Relaxed structures from a DFT study of an N vacancy near the interface of Si3N4 on the polar faces of GaN

They can include metastable forms and reference structures, such as a clean host or a free molecule. Learned potentials proposed many of the starting structures, and made any amorphous part.

A periodic cell (Ga75H21N145Si50, charge -2, net moment 1 μB), relaxed in HSE06:
291
Lattice="11.4786 0 0 -0.4415 11.4701 0 -0.2932 -0.2245 23.9293" pbc="T T T"
H 7.25 10.342 0.011
N 10.157 1.218 0.438
N 0.018 6.625 0.525
N 9.173 4.395 0.668
N 6.977 1.958 0.803
N 3.82 2.707 0.833
N 0.748 3.558 0.829
N 6.11 4.969 0.753
N 2.14 8.852 0.849
N 10.521 9.629 0.794
N 4.29 11.081 0.771
N 1.668 0.42 0.865
N 3.032 5.77 0.878
N 8.282 7.349 0.91
N 5.233 8.07 0.88
N 7.406 10.406 1.003
Ga 8.727 2.478 1.269
Ga 10.116 7.831 1.349
Ga 9.223 10.967 1.348
Ga 0.383 1.672 1.375
Ga 5.676 3.16 1.415
Ga 10.934 4.868 1.422
Ga 7.83 5.545 1.44
Ga 4.729 6.253 1.419
Ga 1.757 7.022 1.384
Ga 0.812 10.176 1.425
Ga 6.518 0.268 1.464
Ga 3.356 0.892 1.464
Ga 2.562 4.077 1.476
Ga 6.971 8.616 1.531
Ga 3.892 9.333 1.498
N 8.781 2.487 3.284
N 10.947 4.827 3.342
N 7.846 5.515 3.347
N 10.073 7.829 3.301
N 9.209 10.915 3.324
N 6.515 0.187 3.41
N 3.454 0.936 3.412
N 0.335 1.736 3.352
N 5.629 3.243 3.369
N 2.545 3.993 3.415
N 4.788 6.307 3.383
N 1.659 7.083 3.364
N 6.962 8.617 3.427
N 3.883 9.36 3.413
N 0.779 10.11 3.393
Ga 1.657 0.441 4.009
Ga 10.075 1.215 4.018
Ga 6.998 1.987 3.977
Ga 3.877 2.724 4.039
Ga 0.775 3.506 4.023
Ga 9.194 4.254 3.991
Ga 6.077 5.015 4.015
Ga 2.994 5.802 3.995
Ga -0.094 6.6 4.042
Ga 8.3 7.314 3.961
Ga 2.098 8.855 4.041
Ga 10.5 9.603 4.036
Ga 7.443 10.414 4.02
Ga 5.205 8.077 4.054
Ga 4.327 11.149 4.07
N 6.999 1.976 5.947
N 9.206 4.257 5.942
N 8.215 7.286 5.851
N 1.67 0.447 5.976
N 10.089 1.185 5.985
N 3.878 2.734 5.987
N 0.784 3.516 5.981
N 6.066 5.005 5.952
N 2.986 5.807 5.957
N -0.115 6.596 5.985
N 5.189 8.089 5.984
N 2.115 8.875 5.982
N 10.5 9.553 6.009
N 7.452 10.398 5.97
N 4.337 11.156 6.013
Ga 7.841 5.516 6.542
Ga 6.565 0.193 6.613
Ga 3.432 0.956 6.637
Ga 0.37 1.73 6.646
Ga 8.767 2.473 6.599
Ga 5.655 3.225 6.601
Ga 2.558 4.024 6.613
Ga 10.961 4.816 6.636
Ga 4.756 6.293 6.598
Ga 1.667 7.093 6.61
Ga 6.974 8.605 6.556
Ga 3.877 9.367 6.624
Ga 9.918 7.765 6.722
Ga 0.782 10.135 6.652
Ga 9.228 10.856 6.66
N 7.851 5.509 8.478
N 4.784 6.29 8.546
N 1.732 7.131 8.548
N 7.007 8.618 8.502
N 6.594 0.185 8.577
N 3.484 0.99 8.594
N 0.403 1.768 8.623
N 8.796 2.475 8.554
N 5.675 3.228 8.553
N 2.582 4.037 8.573
N 10.997 4.919 8.586
N 3.93 9.367 8.565
N 0.903 10.224 8.605
N 9.305 10.814 8.625
Ga 8.461 7.342 8.9
Ga 9.23 4.313 9.113
Ga 6.126 5.016 9.148
Ga 5.264 8.076 9.134
Ga 10.122 1.178 9.208
Ga 7.021 1.979 9.188
Ga 3.909 2.771 9.221
Ga 0.818 3.583 9.244
Ga 3.002 5.825 9.201
Ga -0.095 6.899 9.219
Ga 2.166 8.898 9.233
Ga 7.504 10.368 9.19
Ga 4.356 11.151 9.175
Ga 1.74 0.492 9.3
Ga 10.72 9.53 9.402
N 8.433 7.401 10.914
N 9.228 4.342 11.047
N 10.091 1.256 11.149
N 6.177 5.003 11.102
N -0.019 6.633 11.133
N 5.285 8.051 11.077
N 4.316 11.104 11.121
N 7.017 1.967 11.164
N 3.931 2.785 11.187
N 0.854 3.543 11.247
N 3.033 5.821 11.154
N 2.18 8.857 11.205
N 7.478 10.397 11.168
N 1.776 0.464 11.306
N 10.618 9.817 11.487
Ga 10.986 4.876 11.647
Ga 7.928 5.66 11.648
Ga 6.523 0.151 11.71
Ga 8.8 2.574 11.687
Ga 4.831 6.257 11.696
Ga 10.142 7.943 11.724
Ga 7.064 8.571 11.65
Ga 3.972 9.287 11.744
Ga 3.552 0.991 11.845
Ga 5.71 3.243 11.772
Ga 1.709 7.072 11.834
Ga 0.379 1.731 11.853
Ga 2.621 4.074 11.918
Ga 9.169 11.02 11.9
Ga 0.978 10.141 12.061
H 0.218 1.558 13.401
N 6.121 -0.023 13.541
H 3.942 1.187 13.481
N 8.954 2.954 13.549
N 10.814 5.194 13.596
N 8.109 5.779 13.589
N 5.029 6.094 13.601
N 10.01 7.809 13.636
N 7.009 8.261 13.563
N 4.086 8.669 13.749
N 2.958 4.278 13.806
N 1.42 7.141 13.763
N 5.59 3.149 13.864
N 9.021 0.02 13.967
H -0.002 4.529 14.012
N 1.63 9.829 13.997
H 6.556 3.385 14.109
Si 9.168 4.577 14.057
Si 8.42 7.408 14.133
H 4.298 9.605 14.123
Si 5.521 7.601 14.176
Si 4.566 4.643 14.35
Si -0.206 6.833 14.258
Si 5.543 1.317 14.519
H 0.459 2.659 14.458
Si 2.413 8.338 14.492
H 9.322 10.991 14.499
Si 6.957 11.199 14.63
Si 8.821 1.727 14.715
N 0.566 3.388 15.168
N 7.228 1.388 15.268
Si 2.186 3.907 15.271
Si 0.92 10.594 15.27
N 1.528 0.803 15.512
N 9.208 4.331 15.731
N 10.693 10.639 15.678
N 3.375 2.732 15.845
N 4.65 0.443 15.899
N 10.097 1.838 15.91
N 5.709 7.646 15.895
N 8.475 7.849 15.85
N 6.597 10.175 15.927
N -0.381 6.781 16.014
N 4.709 4.825 16.087
Si 10.614 3.461 16.162
N 2.821 8.033 16.184
Si -0.098 0.803 16.27
Si 3.029 1.171 16.28
H 9.059 5.121 16.341
N 1.956 5.247 16.41
Si 7.048 8.587 16.429
Si 9.813 7.578 16.889
Si 4.397 7.922 16.898
N 1.303 10.028 16.912
Si 5.275 10.863 16.909
H 6.396 2.021 17.035
Si 4.54 3.332 16.974
Si 3.455 5.388 17.201
Si 0.496 5.746 17.15
Si -0.352 10.197 17.299
N 4.262 9.568 17.529
N 11.064 4.213 17.605
Si 2.527 9.155 17.6
N 5.689 2.338 17.705
H 6.819 6.046 17.831
N 2.592 1.354 17.923
N 10.311 8.91 17.931
N -0.142 0.314 17.993
N 9.406 6.431 18.086
N 4.082 6.689 18.099
N 7.091 8.763 18.146
N 6.848 0.116 18.169
N 3.51 3.996 18.198
H 2.042 0.616 18.334
H 8.747 2.139 18.639
N 0.608 6.74 18.584
Si 7.935 5.989 18.789
Si 2.683 2.725 18.933
Si 7.37 10.357 18.87
Si 10.061 3.887 19.04
Si 5.903 1.273 19.143
N 9.648 2.205 19.102
N 8.356 4.424 19.332
N 2.12 8.835 19.331
Si 10.369 0.685 19.409
Si 10.573 6.509 19.372
N 8.98 10.669 19.484
Si 10.11 9.293 19.629
Si 6.506 8.121 19.711
Si 4.283 6.27 19.819
N 4.981 -0.073 19.945
Si 1.607 7.256 19.933
N 1.311 3.027 19.957
N 3.826 2.28 20.109
N 10.934 4.97 20.066
N 5.428 4.895 20.17
N 7.499 6.853 20.237
N 2.571 5.854 20.264
N 9.896 7.77 20.31
N 4.901 7.918 20.266
N 6.641 9.749 20.307
N 6.401 2.476 20.352
Si 7.11 4.043 20.432
N 2.144 0.312 20.493
Si 1.125 4.648 20.61
N -0.022 9.884 20.573
Si 1.723 10.056 20.567
Si 3.776 0.722 20.795
Si 4.898 3.354 20.753
Si 4.785 9.738 20.794
Si 1.131 1.595 21.039
N 10.995 0.93 21.11
H -0.377 10.702 21.082
N 0.696 7.348 21.535
Si 8.693 7.362 21.462
H 0.152 8.208 21.489
N 3.143 9.883 21.657
Si 7.262 10.086 21.909
N 8.372 0.268 22.138
N 7.357 4.296 22.165
N 0.768 4.815 22.314
N 9.541 6.013 22.343
N 8.194 8.732 22.303
N 4.509 3.62 22.404
N 5.529 10.146 22.388
H 7.576 0.811 22.486
N 4.071 0.93 22.468
Si 9.82 1.235 22.512
N 1.671 2.293 22.525
N 10.118 3.019 22.509
H 5.48 6.099 22.55
Si -0.171 6.223 22.644
Si 8.965 4.38 22.833
Si 5.776 4.705 22.939
Si 3.417 2.394 23.045
Si 0.369 3.337 23.04
Si 4.051 10.821 22.957
H 10.171 9.406 23.705
H 7.945 7.277 23.83
H 4.962 7.892 23.792
H 1.89 8.633 23.759

A periodic cell (Ga150H42N291Si100, charge +3), relaxed in HSE06:
583
Lattice="11.0371 11.4701 0 -11.9201 11.4701 0 -0.2932 -0.2245 23.9293" pbc="T T T"
H -4.242 10.295 0.02
H 7.22 10.319 0.023
N -1.761 12.699 0.441
N 9.718 12.703 0.445
N 0.027 6.627 0.537
N -0.414 18.096 0.548
N -2.295 4.404 0.682
N -2.738 15.869 0.68
N 0.759 3.564 0.833
N 2.163 8.855 0.83
N -0.943 9.633 0.782
N -7.177 11.088 0.775
N 4.303 11.088 0.776
N -4.929 13.433 0.821
N 6.552 13.437 0.826
N -8.084 14.183 0.835
N 3.398 14.182 0.834
N 0.322 15.03 0.83
N -5.795 16.45 0.756
N 5.69 16.451 0.758
N 1.726 20.328 0.831
N -1.387 21.102 0.807
N 3.051 5.774 0.889
N -3.175 7.356 0.924
N -6.214 8.078 0.897
N 5.258 8.078 0.893
N -10.237 11.906 0.87
N 1.244 11.899 0.861
N 2.618 17.242 0.893
N -3.614 18.826 0.948
N -4.064 10.4 1.006
N 7.41 10.407 1.009
Ga -3.18 13.958 1.236
Ga 8.298 13.975 1.243
Ga -1.346 7.837 1.341
Ga -2.25 10.967 1.306
Ga 9.221 10.983 1.297
Ga -0.041 13.144 1.348
Ga 1.347 18.499 1.343
Ga -1.784 19.302 1.347
Ga 0.399 1.686 1.355
Ga -0.528 4.877 1.407
Ga -3.632 5.561 1.448
Ga 4.748 6.259 1.404
Ga 1.774 7.029 1.357
Ga 0.836 10.178 1.381
Ga -5.392 11.735 1.44
Ga 6.078 11.745 1.446
Ga -8.541 12.372 1.445
Ga 2.934 12.371 1.444
Ga -6.235 14.64 1.395
Ga 5.247 14.647 1.4
Ga -0.971 16.33 1.394
Ga -4.083 17.017 1.436
Ga 4.32 17.73 1.406
Ga 0.405 21.654 1.375
Ga 2.577 4.079 1.458
Ga 6.985 8.622 1.542
Ga -7.558 9.338 1.487
Ga 3.908 9.339 1.484
Ga 2.141 15.545 1.456
Ga -4.478 8.612 1.555
N 0.35 1.74 3.344
N -0.513 4.831 3.333
N 1.686 7.088 3.349
N -1.376 7.843 3.308
N -2.263 10.933 3.292
N 9.208 10.946 3.295
N -0.09 13.204 3.334
N -3.125 13.967 3.266
N 8.354 13.976 3.274
N -0.956 16.284 3.328
N 1.263 18.561 3.349
N 2.565 3.996 3.406
N -3.603 5.548 3.373
N 4.811 6.315 3.383
N -7.572 9.362 3.412
N 3.901 9.365 3.409
N 0.809 10.118 3.359
N -5.39 11.659 3.399
N 6.087 11.664 3.407
N -8.446 12.414 3.406
N 3.032 12.416 3.402
N -6.273 14.724 3.365
N 5.209 14.732 3.368
N 2.127 15.466 3.406
N -4.056 17.001 3.37
N 4.38 17.786 3.384
N -1.82 19.311 3.364
N 0.378 21.594 3.365
N -4.477 8.61 3.462
N 6.986 8.619 3.46
Ga -4.911 13.458 3.939
Ga 6.567 13.469 3.944
Ga -0.458 18.03 3.948
Ga -3.626 18.784 3.945
Ga -1.388 21.159 3.914
Ga 0.797 3.513 3.99
Ga -2.268 4.271 3.972
Ga 3.014 5.803 3.965
Ga -0.058 6.6 4.008
Ga -3.128 7.333 4.008
Ga -6.246 8.082 4.05
Ga 5.206 8.081 4.045
Ga 2.111 8.858 4.011
Ga -0.953 9.641 3.967
Ga -4.023 10.423 3.998
Ga 7.447 10.435 3.997
Ga -7.133 11.155 4.048
Ga 4.337 11.156 4.049
Ga -10.236 11.93 3.974
Ga 1.24 11.912 3.969
Ga -1.831 12.696 3.981
Ga 9.645 12.719 3.988
Ga -8.026 14.201 4.016
Ga 3.461 14.198 4.019
Ga 0.368 14.959 3.982
Ga -2.714 15.72 3.961
Ga -5.838 16.487 4.004
Ga 5.667 16.497 4.01
Ga 2.599 17.266 3.959
Ga 1.688 20.335 4.013
N -2.263 4.272 5.929
N 3.017 5.8 5.941
N -0.954 9.642 5.931
N -4.915 13.452 5.922
N 6.564 13.453 5.928
N 0.369 14.971 5.948
N -2.708 15.738 5.928
N 2.583 17.269 5.941
N -1.394 21.121 5.946
N -1.389 1.212 5.967
N 0.805 3.505 5.953
N -0.07 6.578 5.959
N -3.138 7.341 5.953
N -6.255 8.094 5.99
N 5.219 8.092 5.989
N -9.356 8.874 5.978
N 2.125 8.869 5.964
N -4.026 10.41 5.954
N 7.459 10.411 5.966
N -7.138 11.154 5.997
N 4.344 11.156 5.998
N -10.24 11.916 5.968
N 1.247 11.919 5.952
N -1.829 12.687 5.952
N -8.025 14.207 5.973
N 3.46 14.208 5.976
N -5.815 16.495 5.956
N 5.676 16.498 5.957
N -0.49 18.025 5.961
N -3.61 18.798 5.954
Ga -1.826 19.319 6.117
Ga -4.053 16.986 6.532
Ga 0.378 1.735 6.616
Ga -2.723 2.499 6.572
Ga 2.572 4.021 6.589
Ga -0.501 4.788 6.584
Ga -3.592 5.553 6.555
Ga -6.682 6.296 6.583
Ga 4.77 6.293 6.585
Ga 1.705 7.081 6.584
Ga -1.378 7.874 6.595
Ga -4.472 8.622 6.569
Ga 6.975 8.64 6.55
Ga -7.575 9.37 6.609
Ga 3.878 9.373 6.597
Ga -10.662 10.15 6.617
Ga 0.802 10.144 6.609
Ga -2.265 10.901 6.603
Ga 9.205 10.917 6.613
Ga -5.358 11.671 6.589
Ga 6.11 11.685 6.595
Ga -8.47 12.431 6.604
Ga 3.001 12.431 6.612
Ga -0.062 13.182 6.606
Ga -3.163 13.941 6.574
Ga -6.254 14.696 6.573
Ga 5.231 14.713 6.582
Ga 2.14 15.484 6.585
Ga -0.946 16.219 6.56
Ga 1.3 18.554 6.566
N -2.735 2.507 8.531
N -0.486 4.787 8.54
N -3.598 5.567 8.495
N -6.672 6.29 8.536
N 4.789 6.286 8.542
N 1.716 7.084 8.53
N -1.372 7.901 8.546
N -4.484 8.627 8.517
N 6.978 8.648 8.508
N 3.873 9.367 8.541
N -3.162 13.965 8.533
N -6.257 14.685 8.53
N 5.222 14.708 8.538
N -0.938 16.232 8.524
N -4.048 17.003 8.482
N 1.3 18.568 8.521
N 0.385 1.72 8.601
N 2.578 4.013 8.554
N -7.595 9.353 8.553
N -10.679 10.128 8.611
N 0.808 10.141 8.583
N -2.268 10.904 8.567
N 9.218 10.892 8.594
N -5.37 11.659 8.555
N 6.112 11.659 8.564
N -8.46 12.431 8.566
N 3.002 12.435 8.573
N -0.057 13.177 8.585
N 2.132 15.49 8.555
Ga -2.273 4.316 9.127
Ga -0.058 6.601 9.137
Ga -3.144 7.356 9.119
Ga -6.234 8.085 9.142
Ga 5.155 8.09 9.143
Ga -2.723 15.739 9.147
Ga -1.413 1.297 9.203
Ga 0.833 3.525 9.243
Ga -5.335 5.012 9.158
Ga 2.997 5.795 9.199
Ga 2.113 8.855 9.221
Ga -4.033 10.391 9.19
Ga 7.432 10.416 9.229
Ga -7.145 11.136 9.18
Ga 4.313 11.145 9.18
Ga -1.838 12.681 9.194
Ga -4.927 13.434 9.189
Ga 6.54 13.455 9.19
Ga -8.026 14.219 9.216
Ga 3.463 14.21 9.215
Ga 0.422 14.91 9.25
Ga -5.85 16.438 9.162
Ga 2.646 17.242 9.203
Ga -0.209 17.786 9.246
Ga -3.973 18.706 9.22
Ga -9.326 8.868 9.257
Ga -0.938 9.673 9.284
Ga 1.267 11.89 9.279
Ga -10.169 11.962 9.286
Ga -1.272 21.584 9.533
N -2.279 4.342 11.049
N -3.134 7.375 11.032
N -0.505 18.111 11.046
N -3.563 18.857 11.016
N -1.422 1.242 11.139
N -5.337 4.981 11.107
N 3.008 5.802 11.142
N -0.059 6.632 11.055
N -6.232 8.044 11.076
N 5.253 8.046 11.071
N -7.197 11.091 11.113
N 4.279 11.087 11.114
N -1.857 12.71 11.132
N -2.721 15.811 11.057
N -5.773 16.455 11.104
N 2.561 17.274 11.141
N 0.83 3.527 11.237
N -9.332 8.838 11.198
N 2.146 8.829 11.175
N -4.05 10.394 11.159
N 7.433 10.403 11.184
N -4.926 13.434 11.154
N 6.549 13.435 11.154
N -8.02 14.228 11.166
N 3.453 14.226 11.168
N 0.387 15.001 11.231
N -0.925 9.739 11.316
N -10.204 11.894 11.253
N 1.273 11.891 11.253
N -1.363 21.26 11.406
Ga -2.714 2.581 11.704
Ga -0.518 4.87 11.659
Ga -3.605 5.626 11.721
Ga 4.791 6.247 11.716
Ga -6.668 6.251 11.716
Ga -1.388 7.892 11.735
Ga -4.474 8.583 11.709
Ga 6.977 8.614 11.736
Ga -5.439 11.626 11.726
Ga 6.017 11.644 11.731
Ga -3.148 14.018 11.709
Ga -0.969 16.306 11.692
Ga -4.051 17.064 11.749
Ga -1.821 19.387 11.735
Ga 1.67 7.051 11.821
Ga -7.526 9.284 11.766
Ga 3.921 9.281 11.762
Ga -0.089 13.165 11.85
Ga -6.255 14.676 11.791
Ga 5.221 14.689 11.784
Ga 0.354 1.721 11.855
Ga 2.606 4.054 11.931
Ga -2.35 10.993 11.873
Ga -8.423 12.437 11.867
Ga 3.039 12.429 11.865
Ga 2.172 15.515 11.935
Ga 1.267 18.532 11.851
Ga 0.926 10.096 12.016
Ga 9.081 11.056 11.976
Ga -10.49 10.127 12.088
H 0.215 1.484 13.39
H -8.24 12.562 13.443
H 3.279 12.576 13.442
H -0.223 12.994 13.391
N -2.53 2.952 13.55
N -0.68 5.195 13.587
N -3.394 5.771 13.632
N -6.466 6.096 13.605
N 5.029 6.083 13.601
N -1.484 7.81 13.628
N -4.495 8.272 13.593
N 6.985 8.257 13.59
N -5.81 11.491 13.557
N 5.673 11.497 13.562
N -2.965 14.42 13.551
N -1.113 16.668 13.594
N -3.822 17.239 13.635
N -1.925 19.277 13.611
N 1.398 7.128 13.738
N -7.417 8.678 13.746
N 4.061 8.668 13.738
N 0.955 18.611 13.743
N 2.953 4.276 13.8
N 2.507 15.753 13.8
N -2.886 11.465 13.936
N -6.339 14.593 13.873
N 5.135 14.6 13.873
H -0.016 4.531 14.014
N -9.902 9.818 13.978
N 1.569 9.811 13.955
N 8.592 11.47 13.957
H -0.45 16.004 14.033
Si -2.32 4.575 14.083
H -7.208 9.608 14.139
H 4.267 9.597 14.136
H -5.37 14.848 14.095
H 6.104 14.858 14.091
Si -2.758 16.033 14.096
Si -3.077 7.413 14.156
Si -5.978 7.601 14.203
Si 5.491 7.593 14.203
Si -3.518 18.881 14.162
Si -0.221 6.833 14.269
Si -0.659 18.306 14.277
Si -7.367 16.107 14.369
Si 4.111 16.115 14.368
H 0.462 2.648 14.473
Si 2.379 8.332 14.486
H -2.148 10.97 14.489
H 9.331 10.986 14.525
H 0.022 14.12 14.474
Si 1.954 19.808 14.501
Si -4.511 11.175 14.626
Si 6.959 11.195 14.643
Si -6.29 12.808 14.61
Si 5.169 12.817 14.606
Si -3.065 13.18 14.719
Si 8.401 13.21 14.735
N 0.559 3.4 15.155
N 0.116 14.877 15.152
Si 2.18 3.912 15.277
Si -10.576 10.602 15.275
Si 0.902 10.595 15.254
N -4.642 12.843 15.292
N 6.826 12.854 15.301
Si 1.74 15.381 15.278
N -10.39 12.276 15.515
N 1.087 12.272 15.505
N -2.27 4.316 15.745
N -0.799 10.643 15.675
N -1.242 22.12 15.681
N -8.544 14.214 15.845
N 2.933 14.211 15.843
N -2.704 15.792 15.754
N -1.365 1.839 15.911
N -5.784 7.645 15.908
N 5.698 7.646 15.905
N -3.01 7.852 15.857
N -4.888 10.17 15.926
N 6.591 10.173 15.927
N -7.252 11.939 15.906
N 4.223 11.938 15.906
N -1.802 13.305 15.905
N -3.447 19.33 15.854
N -0.391 6.781 16.013
N -0.835 18.257 16.014
N -7.214 16.302 16.093
N 4.259 16.301 16.093
Si -0.854 3.463 16.178
N -8.671 8.039 16.175
N 2.81 8.038 16.167
Si -1.294 14.925 16.182
Si -0.09 0.807 16.295
Si -0.531 12.266 16.287
Si 2.583 12.649 16.281
Si -8.888 12.654 16.284
H -2.446 5.093 16.367
N 1.951 5.255 16.402
Si -4.438 8.584 16.444
Si 7.039 8.588 16.445
H -2.87 16.571 16.376
N 1.508 16.729 16.401
Si -1.673 7.576 16.901
Si -7.097 7.927 16.909
Si 4.379 7.926 16.904
N -10.191 10.019 16.899
N 1.292 10.021 16.889
Si -6.2 10.864 16.925
Si 5.273 10.865 16.928
Si -2.115 19.052 16.907
Si -7.383 14.811 16.991
Si 4.092 14.809 16.99
H -5.495 13.527 17.08
H 5.979 13.528 17.079
Si 3.443 5.394 17.208
Si 0.494 5.75 17.158
Si 3.001 16.864 17.21
Si 0.053 17.218 17.161
Si -0.36 10.189 17.297
Si -0.806 21.666 17.306
N -7.233 9.577 17.522
N 4.247 9.574 17.52
N -0.404 4.213 17.616
Si -8.964 9.163 17.609
Si 2.513 9.16 17.6
N -0.844 15.683 17.618
N -6.231 13.823 17.723
N 5.243 13.822 17.724
H -4.666 6.047 17.844
H -5.107 17.516 17.846
N -1.175 8.908 17.935
N -9.326 12.828 17.925
N 2.146 12.828 17.922
N -1.62 20.382 17.94
N -0.139 0.312 18.007
N -0.579 11.777 18.001
N -2.076 6.425 18.09
N 4.066 6.697 18.102
N -2.518 17.896 18.09
N 3.62 18.168 18.105
N 3.499 4.003 18.205
N -4.396 8.766 18.153
N 7.087 8.766 18.154
N -5.075 11.588 18.175
N 6.403 11.587 18.176
N 3.053 15.472 18.203
H -9.864 12.083 18.341
H 1.604 12.085 18.336
N 0.605 6.747 18.587
N 0.161 18.219 18.587
H -3.185 13.614 18.705
H 8.29 13.616 18.708
Si -3.547 5.989 18.8
Si -3.989 17.457 18.802
Si -4.109 10.359 18.88
Si 7.37 10.36 18.882
Si -9.241 14.197 18.942
Si 2.236 14.195 18.942
N -1.822 2.208 19.12
Si -1.413 3.889 19.055
N -2.259 13.676 19.116
Si -1.852 15.357 19.058
Si -6.021 12.743 19.157
Si 5.457 12.745 19.158
N -3.119 4.424 19.342
N -9.367 8.844 19.336
N 2.114 8.844 19.331
N -3.558 15.894 19.344
Si -1.112 0.684 19.423
Si -0.908 6.511 19.377
Si -1.55 12.149 19.417
Si -1.351 17.981 19.378
N -2.498 10.67 19.494
N 8.98 10.672 19.498
Si -1.369 9.294 19.636
Si -1.812 20.766 19.643
Si -4.974 8.121 19.719
Si 6.504 8.12 19.719
Si 4.278 6.274 19.825
Si 3.838 17.744 19.828
Si 1.605 7.263 19.936
Si 1.164 18.733 19.938
N 1.31 3.028 19.971
N -6.94 11.394 19.955
N 4.542 11.393 19.955
N 0.868 14.499 19.972
N -0.542 4.977 20.078
N -8.092 13.753 20.113
N 3.389 13.751 20.111
N -0.982 16.448 20.08
N -3.979 6.856 20.249
N -6.49 16.369 20.18
N 4.987 16.369 20.179
N 2.567 5.859 20.269
N -1.582 7.771 20.317
N -6.581 7.922 20.27
N 4.898 7.921 20.269
N -4.836 9.749 20.317
N 6.646 9.747 20.319
N 2.123 17.329 20.271
N -4.42 18.326 20.25
N -2.025 19.241 20.32
Si -4.365 4.043 20.437
N -5.516 13.944 20.367
N 5.963 13.945 20.367
Si -4.808 15.511 20.437
N -9.778 11.787 20.501
N 1.702 11.786 20.5
Si 1.132 4.657 20.612
N -0.023 9.886 20.583
Si -9.758 10.061 20.577
Si 1.721 10.06 20.572
Si 0.693 16.127 20.614
N -0.466 21.356 20.589
Si -6.693 9.734 20.801
Si 4.785 9.733 20.801
Si -8.144 12.194 20.799
Si 3.336 12.193 20.798
Si -7.02 14.828 20.756
Si 4.46 14.828 20.756
N -0.484 0.932 21.138
Si 1.135 1.598 21.051
H -0.381 10.695 21.102
N -0.925 12.401 21.136
Si 0.694 13.065 21.051
H -0.822 22.171 21.102
Si -2.786 7.369 21.468
N 0.697 7.359 21.547
H 0.151 8.218 21.496
Si -3.229 18.839 21.471
H -0.291 19.691 21.5
N 0.253 18.83 21.551
N -8.337 9.883 21.67
N 3.143 9.883 21.667
Si -4.213 10.086 21.914
Si 7.266 10.084 21.917
N -3.547 11.745 22.146
N -4.115 4.299 22.175
N 7.933 11.741 22.153
N -4.557 15.769 22.174
N 0.777 4.826 22.322
N -3.278 8.737 22.325
N 8.201 8.732 22.336
N 0.335 16.297 22.326
N -1.933 6.022 22.36
N -5.945 10.143 22.402
N 5.535 10.14 22.404
N -7.405 15.098 22.412
N 4.076 15.098 22.413
N -2.376 17.493 22.367
Si -1.67 1.255 22.496
N 1.675 2.295 22.54
N -1.358 3.028 22.524
H -4.354 12.295 22.456
H 7.125 12.292 22.457
N -7.846 12.404 22.475
N 3.635 12.403 22.474
Si -2.111 12.721 22.494
N 1.236 13.766 22.537
N -1.797 14.497 22.523
H -5.993 6.117 22.563
H 5.487 6.118 22.562
Si -0.168 6.23 22.636
Si -0.612 17.699 22.634
Si -2.509 4.394 22.833
Si -2.95 15.859 22.829
Si -6.138 16.188 22.929
Si 5.345 16.189 22.932
Si 0.379 3.349 23.037
Si -7.423 10.824 22.95
Si 4.055 10.823 22.951
Si -8.495 13.871 23.04
Si 2.987 13.87 23.04
Si -0.061 14.815 23.035
H 1.925 8.63 23.739
H -1.309 9.39 23.692
H 1.493 20.11 23.74
H -1.756 20.849 23.717
H -3.519 7.293 23.844
H -6.466 7.91 23.808
H 5.001 7.908 23.805
H -3.946 18.768 23.866
